Relaxed structures from a DFT study of SiF2CH3 adsorbed on Si-terminated IrSi(011) (axes b < a < c)

They can include metastable forms and reference structures, such as a clean host or a free molecule. Learned potentials proposed many of the starting structures, and made any amorphous part.

A slab (CF2H3Ir48Si49), relaxed in rev-vdW-DF2 with the first 48 atoms held:
103
Lattice="13.176 0 0 -5.5698 11.9409 0 0 0 25" pbc="T T F"
Si 6.923 2.416 6
Si -0.296 2.818 6
Si 2.237 5.401 6
Si 8.194 5.803 6
Si -2.449 8.386 6
Si 3.507 8.788 6
Si 6.04 11.371 6
Si -1.179 11.774 6
Ir 0.398 0.6 6.788
Ir 4.62 2.107 6.788
Ir 8.888 3.585 6.788
Ir -0.066 5.092 6.788
Ir 4.201 6.571 6.788
Ir 8.423 8.078 6.788
Ir -0.485 9.556 6.788
Ir 3.737 11.063 6.788
Ir 6.696 0.194 7.05
Ir 10.963 1.672 7.05
Ir 2.009 3.179 7.05
Ir 6.277 4.657 7.05
Ir -2.677 6.164 7.05
Ir 1.59 7.643 7.05
Ir 5.812 9.15 7.05
Ir -3.096 10.628 7.05
Si 2.703 0.961 7.837
Si 8.66 1.364 7.837
Si 11.193 3.947 7.837
Si 3.973 4.349 7.837
Si 6.506 6.932 7.837
Si -0.713 7.334 7.837
Si 1.82 9.917 7.837
Si 7.777 10.319 7.837
Si 12.434 0.724 8.916
Si 5.215 1.126 8.916
Si 7.747 3.709 8.916
Si 0.528 4.111 8.916
Si 3.061 6.694 8.916
Si 9.018 7.096 8.916
Si -1.625 9.68 8.916
Si 4.331 10.082 8.916
Ir 10.131 0.415 9.704
Ir 1.222 1.894 9.704
Ir 5.444 3.401 9.704
Ir 9.712 4.879 9.704
Ir 0.758 6.386 9.704
Ir 5.025 7.864 9.704
Ir -3.929 9.371 9.704
Ir 0.339 10.849 9.704
Ir 7.526 1.51 9.914
Ir -1.376 2.979 9.914
Ir 2.833 4.483 9.904
Ir -1.849 7.475 9.911
Ir 2.427 8.947 9.91
Ir 6.637 10.458 9.91
Ir -2.261 11.928 9.909
Ir 7.105 5.957 9.98
Si 3.511 2.275 10.728
Si 9.507 2.655 10.738
Si -1.173 5.262 10.746
Si 4.805 5.637 10.725
Si 7.31 8.263 10.74
Si 0.132 8.621 10.741
Si 2.63 11.23 10.739
Si -4.553 11.607 10.749
Si 0.108 2.144 11.883
Si 6.135 2.536 11.888
Si 8.611 5.139 11.88
Si 1.464 5.49 11.875
Si 3.925 8.134 11.87
Si -3.228 8.478 11.886
Si -0.766 11.097 11.879
Si 5.264 11.466 11.878
Ir 6.851 0.304 12.581
Ir 10.984 1.857 12.587
Ir 2.156 3.274 12.579
Ir -2.514 6.269 12.599
Ir 1.629 7.822 12.579
Ir 5.968 9.267 12.606
Ir -3.069 10.814 12.598
Ir 4.197 1.355 12.77
Ir 8.401 2.884 12.818
Ir -0.477 4.342 12.806
Ir 6.357 4.801 12.846
Ir 3.715 5.86 12.788
Ir 7.995 7.327 12.784
Ir -0.983 8.858 12.809
Ir 3.316 10.312 12.805
Ir 7.499 11.845 12.811
Si 9.111 0.642 13.409
Si 1.868 1.066 13.418
Si 10.379 4.051 13.409
Si -0.255 6.623 13.412
Si 5.647 7.079 13.41
Si 8.228 9.601 13.415
Si 0.989 10.023 13.411
Si 4.341 3.616 13.486
Si 6.449 4.409 15.108
F 4.802 3.648 15.316
H 7.411 2.218 15.713
C 7.433 3.227 16.148
F 6.208 5.696 16.06
H 8.48 3.552 16.224
H 6.996 3.198 17.158

A slab (CF2H3Ir48Si49), relaxed in rev-vdW-DF2 with the first 48 atoms held:
103
Lattice="13.176 0 0 -5.5698 11.9409 0 0 0 25" pbc="T T F"
Si 6.923 2.416 6
Si -0.296 2.818 6
Si 2.237 5.401 6
Si 8.194 5.803 6
Si -2.449 8.386 6
Si 3.507 8.788 6
Si 6.04 11.371 6
Si -1.179 11.774 6
Ir 0.398 0.6 6.788
Ir 4.62 2.107 6.788
Ir 8.888 3.585 6.788
Ir -0.066 5.092 6.788
Ir 4.201 6.571 6.788
Ir 8.423 8.078 6.788
Ir -0.485 9.556 6.788
Ir 3.737 11.063 6.788
Ir 6.696 0.194 7.05
Ir 10.963 1.672 7.05
Ir 2.009 3.179 7.05
Ir 6.277 4.657 7.05
Ir -2.677 6.164 7.05
Ir 1.59 7.643 7.05
Ir 5.812 9.15 7.05
Ir -3.096 10.628 7.05
Si 2.703 0.961 7.837
Si 8.66 1.364 7.837
Si 11.193 3.947 7.837
Si 3.973 4.349 7.837
Si 6.506 6.932 7.837
Si -0.713 7.334 7.837
Si 1.82 9.917 7.837
Si 7.777 10.319 7.837
Si 12.434 0.724 8.916
Si 5.215 1.126 8.916
Si 7.747 3.709 8.916
Si 0.528 4.111 8.916
Si 3.061 6.694 8.916
Si 9.018 7.096 8.916
Si -1.625 9.68 8.916
Si 4.331 10.082 8.916
Ir 10.131 0.415 9.704
Ir 1.222 1.894 9.704
Ir 5.444 3.401 9.704
Ir 9.712 4.879 9.704
Ir 0.758 6.386 9.704
Ir 5.025 7.864 9.704
Ir -3.929 9.371 9.704
Ir 0.339 10.849 9.704
Ir 7.524 1.504 9.91
Ir -1.374 2.983 9.916
Ir 7.117 5.959 9.909
Ir -1.847 7.474 9.913
Ir 2.428 8.948 9.911
Ir 6.64 10.458 9.914
Ir -2.263 11.926 9.904
Ir 2.837 4.479 9.968
Si 3.531 2.259 10.723
Si 9.504 2.652 10.746
Si -1.176 5.258 10.748
Si 4.849 5.631 10.729
Si 7.313 8.245 10.746
Si 0.132 8.626 10.745
Si 2.63 11.228 10.74
Si -4.556 11.608 10.73
Si 0.115 2.167 11.88
Si 6.148 2.52 11.877
Si 8.604 5.132 11.882
Si 1.446 5.496 11.87
Si 3.921 8.124 11.885
Si -3.233 8.463 11.881
Si -0.77 11.108 11.877
Si 5.254 11.46 11.882
Ir 6.843 0.303 12.578
Ir 10.986 1.857 12.589
Ir 6.306 4.845 12.61
Ir -2.525 6.258 12.593
Ir 1.612 7.833 12.588
Ir 5.965 9.252 12.601
Ir -3.072 10.797 12.574
Ir 4.197 1.377 12.789
Ir 8.378 2.886 12.814
Ir 2.123 3.325 12.801
Ir -0.499 4.35 12.839
Ir 3.692 5.864 12.751
Ir 8 7.321 12.802
Ir -0.995 8.865 12.808
Ir 3.312 10.313 12.807
Ir 7.499 11.841 12.791
Si 9.101 0.652 13.415
Si 1.879 1.021 13.369
Si 10.348 4.047 13.428
Si -0.281 6.641 13.399
Si 5.654 7.029 13.417
Si 8.221 9.598 13.41
Si 0.981 10.028 13.413
Si 4.471 3.64 13.488
Si 2.147 3.706 15.075
F 3.925 3.674 15.366
H 1.979 6.126 15.551
F 1.76 2.437 16.008
C 1.675 5.202 16.066
H 0.588 5.226 16.227
H 2.174 5.149 17.046

A slab (CF2H3Ir48Si49), relaxed in rev-vdW-DF2 with the first 48 atoms held:
103
Lattice="13.176 0 0 -5.5698 11.9409 0 0 0 25" pbc="T T F"
Si 6.923 2.416 6
Si -0.296 2.818 6
Si 2.237 5.401 6
Si 8.194 5.803 6
Si -2.449 8.386 6
Si 3.507 8.788 6
Si 6.04 11.371 6
Si -1.179 11.774 6
Ir 0.398 0.6 6.788
Ir 4.62 2.107 6.788
Ir 8.888 3.585 6.788
Ir -0.066 5.092 6.788
Ir 4.201 6.571 6.788
Ir 8.423 8.078 6.788
Ir -0.485 9.556 6.788
Ir 3.737 11.063 6.788
Ir 6.696 0.194 7.05
Ir 10.963 1.672 7.05
Ir 2.009 3.179 7.05
Ir 6.277 4.657 7.05
Ir -2.677 6.164 7.05
Ir 1.59 7.643 7.05
Ir 5.812 9.15 7.05
Ir -3.096 10.628 7.05
Si 2.703 0.961 7.837
Si 8.66 1.364 7.837
Si 11.193 3.947 7.837
Si 3.973 4.349 7.837
Si 6.506 6.932 7.837
Si -0.713 7.334 7.837
Si 1.82 9.917 7.837
Si 7.777 10.319 7.837
Si 12.434 0.724 8.916
Si 5.215 1.126 8.916
Si 7.747 3.709 8.916
Si 0.528 4.111 8.916
Si 3.061 6.694 8.916
Si 9.018 7.096 8.916
Si -1.625 9.68 8.916
Si 4.331 10.082 8.916
Ir 10.131 0.415 9.704
Ir 1.222 1.894 9.704
Ir 5.444 3.401 9.704
Ir 9.712 4.879 9.704
Ir 0.758 6.386 9.704
Ir 5.025 7.864 9.704
Ir -3.929 9.371 9.704
Ir 0.339 10.849 9.704
Ir 7.526 1.509 9.911
Ir -1.377 2.98 9.916
Ir 2.833 4.483 9.905
Ir -1.848 7.474 9.912
Ir 2.427 8.947 9.911
Ir 6.637 10.459 9.91
Ir -2.261 11.929 9.91
Ir 7.105 5.959 9.982
Si 3.51 2.275 10.731
Si 9.504 2.656 10.744
Si -1.173 5.262 10.749
Si 4.804 5.637 10.723
Si 7.311 8.264 10.739
Si 0.133 8.621 10.743
Si 2.633 11.229 10.737
Si -4.553 11.608 10.749
Si 0.11 2.146 11.884
Si 6.137 2.533 11.881
Si 8.618 5.14 11.878
Si 1.466 5.491 11.877
Si 3.927 8.133 11.872
Si -3.224 8.477 11.885
Si -0.767 11.098 11.879
Si 5.264 11.469 11.879
Ir 6.855 0.304 12.567
Ir 10.986 1.857 12.593
Ir 2.157 3.275 12.588
Ir -2.512 6.27 12.607
Ir 1.631 7.822 12.582
Ir 5.969 9.268 12.604
Ir -3.068 10.814 12.598
Ir 4.2 1.356 12.773
Ir 8.407 2.887 12.824
Ir -0.475 4.343 12.809
Ir 6.361 4.79 12.843
Ir 3.719 5.856 12.792
Ir 7.997 7.326 12.781
Ir -0.98 8.86 12.812
Ir 3.318 10.312 12.805
Ir 7.5 11.845 12.811
Si 9.111 0.643 13.414
Si 1.869 1.065 13.419
Si 10.383 4.052 13.419
Si -0.252 6.624 13.414
Si 5.651 7.075 13.402
Si 8.229 9.601 13.413
Si 0.993 10.025 13.409
Si 4.344 3.617 13.489
Si 6.515 4.296 15.081
F 4.842 3.655 15.34
F 7.288 2.988 15.631
H 5.907 6.333 16.348
C 6.674 5.55 16.442
H 7.661 6.033 16.379
H 6.577 5.065 17.425

A slab (CF2H3Ir48Si49), relaxed in rev-vdW-DF2 with the first 48 atoms held:
103
Lattice="13.176 0 0 -5.5698 11.9409 0 0 0 25" pbc="T T F"
Si 6.923 2.416 6
Si -0.296 2.818 6
Si 2.237 5.401 6
Si 8.194 5.803 6
Si -2.449 8.386 6
Si 3.507 8.788 6
Si 6.04 11.371 6
Si -1.179 11.774 6
Ir 0.398 0.6 6.788
Ir 4.62 2.107 6.788
Ir 8.888 3.585 6.788
Ir -0.066 5.092 6.788
Ir 4.201 6.571 6.788
Ir 8.423 8.078 6.788
Ir -0.485 9.556 6.788
Ir 3.737 11.063 6.788
Ir 6.696 0.194 7.05
Ir 10.963 1.672 7.05
Ir 2.009 3.179 7.05
Ir 6.277 4.657 7.05
Ir -2.677 6.164 7.05
Ir 1.59 7.643 7.05
Ir 5.812 9.15 7.05
Ir -3.096 10.628 7.05
Si 2.703 0.961 7.837
Si 8.66 1.364 7.837
Si 11.193 3.947 7.837
Si 3.973 4.349 7.837
Si 6.506 6.932 7.837
Si -0.713 7.334 7.837
Si 1.82 9.917 7.837
Si 7.777 10.319 7.837
Si 12.434 0.724 8.916
Si 5.215 1.126 8.916
Si 7.747 3.709 8.916
Si 0.528 4.111 8.916
Si 3.061 6.694 8.916
Si 9.018 7.096 8.916
Si -1.625 9.68 8.916
Si 4.331 10.082 8.916
Ir 10.131 0.415 9.704
Ir 1.222 1.894 9.704
Ir 5.444 3.401 9.704
Ir 9.712 4.879 9.704
Ir 0.758 6.386 9.704
Ir 5.025 7.864 9.704
Ir -3.929 9.371 9.704
Ir 0.339 10.849 9.704
Ir -1.369 2.978 9.903
Ir 2.827 4.477 9.89
Ir -1.85 7.474 9.908
Ir 2.429 8.95 9.913
Ir 6.632 10.455 9.914
Ir -2.263 11.918 9.903
Ir 7.547 1.533 9.959
Ir 7.098 5.95 9.965
Si 3.526 2.263 10.714
Si 9.531 2.662 10.694
Si -1.168 5.26 10.731
Si 4.797 5.632 10.711
Si 7.303 8.255 10.74
Si 0.133 8.622 10.733
Si 2.618 11.232 10.748
Si -4.557 11.603 10.74
Si 0.078 2.116 11.878
Si 6.084 2.512 11.9
Si 8.562 5.111 11.865
Si 1.456 5.472 11.867
Si 3.918 8.1 11.88
Si -3.25 8.454 11.88
Si -0.782 11.082 11.881
Si 5.24 11.425 11.883
Ir 10.927 1.839 12.534
Ir 2.148 3.243 12.495
Ir 6.826 0.278 12.6
Ir -2.534 6.233 12.563
Ir 1.609 7.802 12.565
Ir 5.952 9.23 12.623
Ir -3.096 10.792 12.583
Ir 4.175 1.336 12.762
Ir -0.487 4.318 12.785
Ir 3.7 5.823 12.763
Ir 7.981 7.298 12.77
Ir -1.007 8.831 12.788
Ir 3.298 10.283 12.804
Ir 7.474 11.83 12.793
Ir 8.352 2.846 12.914
Ir 6.297 4.749 12.855
Si 9.085 0.603 13.443
Si 1.852 1.054 13.407
Si 10.377 4.025 13.374
Si -0.276 6.601 13.399
Si 5.636 7.02 13.432
Si 8.21 9.578 13.414
Si 0.963 9.995 13.41
Si 4.285 3.592 13.661
Si 7.376 3.986 14.775
F 4.152 3.58 15.283
F 8.264 5.116 15.539
H 6.28 1.994 15.761
C 6.845 2.849 16.155
H 7.755 2.484 16.657
H 6.226 3.39 16.886
